Relaxed point defects in MgHgSe2 (I-42d)

Each is one defect in a periodic cell, named by the atoms that it adds and removes. Nearby atoms may have rearranged, and its site needn't be the most stable one. Unless it was free, the lattice is the bulk crystal's, which may come from another functional.

Hg in place of one Se atom (Hg13Mg12Se23, charge -2), loosely relaxed in r2SCAN+rVV10:
48
Lattice="3.0051 -9.0152 -6.0737 3.0051 9.0152 -6.0737 9.0152 -3.0051 6.0737" pbc="T T T"
Hg 7.183 0.241 -9.752
Mg 6.039 -3.029 -9.077
Mg 6.087 2.973 -8.968
Se 4.583 -4.394 -7.559
Se 7.625 -1.69 -7.59
Se 4.575 1.523 -7.493
Hg 4.856 -7.177 -6.52
Mg 9.12 -3.049 -6.089
Mg 3.097 -3.102 -6.003
Hg 6.133 -0.236 -6.029
Mg 3.02 2.953 -6.032
Se 13.574 -4.624 -4.638
Se 7.648 1.451 -4.568
Se 4.42 4.498 -4.572
Se 10.485 -1.526 -4.533
Se 7.829 -4.429 -4.419
Se 4.442 -1.58 -4.45
Hg 5.631 -6.133 -3.95
Hg 12.089 2.815 -3.085
Hg 12.122 -3.033 -3.048
Mg 9.004 -0.072 -3.031
Mg 3.052 -0.03 -2.954
Hg 5.954 2.919 -3.044
Mg 9.101 -5.98 -2.87
Hg 6.15 -2.999 -2.93
Se 7.396 -7.43 -1.662
Se 10.413 -10.663 -1.589
Se 1.481 -1.555 -1.585
Se 7.542 4.548 -1.594
Se 10.523 1.306 -1.516
Se 4.543 1.394 -1.472
Se 10.65 -4.596 -1.392
Se 7.559 -1.376 -1.361
Se 4.487 -4.499 -1.348
Hg 8.863 -8.963 -0.161
Mg 11.95 5.912 -0.147
Mg 6.067 -6.046 -0.016
Hg 8.929 2.893 -0.027
Hg 9.082 -3.036 0.1
Mg 5.906 -0.048 0.104
Hg 3.106 -2.823 0.206
Se 10.686 -7.729 1.482
Se 7.437 -4.564 1.559
Se 10.644 -1.498 1.622
Se 7.363 1.485 1.57
Se 4.415 -1.249 1.764
Mg 5.901 -2.967 2.903
Hg 9 0.096 3.148

Hg in place of one Se atom (Hg13Mg12Se23, charge -1, atomic moments summing to 0.6 μB), relaxed in r2SCAN+rVV10:
48
Lattice="3.0051 -9.0152 -6.0737 3.0051 9.0152 -6.0737 9.0152 -3.0051 6.0737" pbc="T T T"
Hg 7.91 -0.12 -10.018
Mg 5.956 -3.104 -9.029
Mg 6.007 3.175 -8.872
Se 7.508 -1.611 -7.651
Se 4.549 1.561 -7.573
Se 4.586 -4.551 -7.459
Hg 4.918 -7.259 -6.405
Mg 8.993 -3.026 -6.107
Mg 3.014 2.972 -6.066
Mg 3.093 -3.105 -6.016
Hg 6.048 -0.112 -6.042
Se 10.394 -1.508 -4.57
Se 7.603 1.488 -4.553
Se 4.388 4.523 -4.565
Se 13.607 -4.556 -4.534
Se 7.7 -4.51 -4.488
Se 4.46 -1.579 -4.485
Hg 5.544 -6.232 -3.737
Hg 11.995 -2.984 -3.065
Hg 12.039 2.807 -3.125
Mg 8.953 5.999 -3.081
Mg 3.072 -0.036 -2.993
Mg 8.988 -0.023 -3.029
Hg 5.925 2.958 -3.042
Mg 9.068 -5.967 -2.897
Hg 6.17 -2.983 -2.947
Se 7.417 -7.439 -1.624
Se 1.488 -1.563 -1.64
Se 10.481 -10.685 -1.548
Se 4.499 1.405 -1.454
Se 10.496 1.359 -1.498
Se 7.488 4.573 -1.548
Se 10.634 -4.607 -1.412
Se 7.585 -1.377 -1.383
Se 4.518 -4.43 -1.296
Hg 8.887 -9.025 -0.173
Mg 11.973 5.82 -0.134
Mg 6.06 -6.044 0
Hg 8.963 2.992 0.005
Hg 9.089 -3.039 0.112
Mg 5.973 -0.004 0.059
Hg 3.034 -2.795 0.197
Se 10.652 -7.699 1.462
Se 7.431 -4.552 1.556
Se 10.662 -1.494 1.6
Se 7.396 1.521 1.568
Se 4.554 -1.309 1.716
Hg 8.998 0.072 3.092

One Hg vacancy (Hg31Mg32Se64, charge -2), relaxed in r2SCAN+rVV10:
127
Lattice="12.0202 12.0202 0 -12.0202 12.0202 0 0 12.0202 12.1475" pbc="T T T"
Hg -9.057 14.986 0.045
Hg 9.001 15.021 0.025
Hg 3.014 21.034 0.028
Hg -2.968 21.066 0.048
Mg -0.001 24.048 0.031
Se -1.39 4.503 1.517
Se -4.609 7.514 1.521
Se 1.411 7.52 1.52
Se -7.431 10.55 1.528
Se -1.403 10.522 1.497
Se 4.603 10.516 1.5
Se -4.608 13.531 1.515
Se 1.4 13.526 1.512
Se 7.416 13.504 1.532
Se -7.414 16.532 1.504
Se -1.413 16.529 1.505
Se 4.598 16.53 1.505
Se -4.61 19.537 1.518
Se 1.382 19.546 1.528
Se -10.619 13.502 1.568
Se -1.41 22.574 1.557
Mg -6.031 9.024 3.023
Mg -0.007 9.018 3.026
Mg 6.024 9.037 3.038
Hg -3.019 12.003 3.025
Hg 3.019 12.027 3.027
Mg -6.034 15.017 3.039
Mg -0.004 15.035 3.026
Mg 6.013 15.029 3.024
Hg 2.998 18.041 3.033
Hg 9.017 18.009 3.036
Hg -9.028 18.007 3.055
Hg -2.987 18.049 3.057
Mg 0.056 21.111 3.102
Mg -0.068 26.986 3.105
Hg 2.849 23.849 3.193
Hg -2.87 24.231 3.188
Se 1.504 10.421 4.549
Se -7.546 13.606 4.514
Se -1.508 13.622 4.548
Se -4.514 16.425 4.546
Se -7.508 19.642 4.548
Se -4.479 22.458 4.515
Se -1.495 7.608 4.554
Se -4.519 10.415 4.555
Se 4.514 13.627 4.56
Se -10.511 16.412 4.562
Se 1.488 16.436 4.556
Se 7.517 16.418 4.56
Se 4.493 19.646 4.56
Se -1.512 19.657 4.563
Se -1.316 25.545 4.741
Se 1.294 22.543 4.752
Mg 2.908 21.086 6.009
Mg -2.914 27.008 6.013
Mg -3.004 9.013 6.065
Hg -0.003 12.015 6.073
Mg -3.012 15.031 6.072
Mg 3.005 15.04 6.067
Hg -6.01 18.028 6.084
Hg 6.004 18.025 6.062
Hg 0.009 18.086 6.087
Mg -9.005 21.043 6.075
Mg -2.953 21.144 6.124
Hg -5.953 24.023 6.06
Hg 5.946 24.048 6.053
Mg 2.961 26.958 6.122
Hg -0.016 29.989 6.088
Se -1.488 22.744 7.392
Se 1.505 25.346 7.38
Se -1.602 10.516 7.599
Se -4.418 13.516 7.575
Se 1.598 13.532 7.587
Se -7.626 16.521 7.582
Se -1.608 16.539 7.588
Se 4.399 16.535 7.602
Se -10.417 19.53 7.577
Se 7.616 19.532 7.585
Se -4.393 19.555 7.569
Se 1.583 19.569 7.618
Se 4.388 22.526 7.58
Se -7.607 22.552 7.593
Se -4.388 25.558 7.574
Se -1.589 28.52 7.628
Hg 0.183 26.884 8.94
Hg -0.199 21.172 8.951
Mg -2.935 23.985 9.031
Mg 2.931 24.098 9.027
Mg -3.015 12.027 9.11
Mg 3.003 12.025 9.113
Hg -0.013 15.036 9.12
Mg -3.01 18.05 9.111
Mg 2.984 18.055 9.099
Hg -5.991 21.037 9.111
Hg 5.989 21.044 9.091
Hg -5.989 27.024 9.093
Hg 5.99 27.033 9.107
Mg -2.996 30.038 9.099
Mg 2.998 30.042 9.113
Hg 0.011 33.037 9.122
Se -1.508 13.424 10.634
Se -4.513 16.626 10.621
Se 1.506 16.628 10.633
Se -7.514 19.439 10.623
Se -1.483 19.445 10.608
Se 4.504 19.432 10.63
Se -10.519 22.642 10.637
Se 1.472 22.633 10.576
Se 7.515 22.629 10.627
Se -4.496 22.66 10.614
Se 4.49 25.424 10.61
Se -7.52 25.455 10.63
Se -1.477 25.451 10.578
Se 1.473 28.633 10.599
Se -4.508 28.65 10.63
Se -1.512 31.455 10.633
Mg -6.011 18.035 12.142
Mg -0.002 18.043 12.143
Mg 6.012 18.037 12.144
Hg -3.009 21.021 12.118
Hg 2.964 21.07 12.097
Mg -6.016 24.042 12.145
Mg 0.003 24.047 12.106
Mg 6.013 24.048 12.139
Hg -2.974 27.002 12.102
Hg 2.994 27.049 12.109
Mg 0.008 30.046 12.138
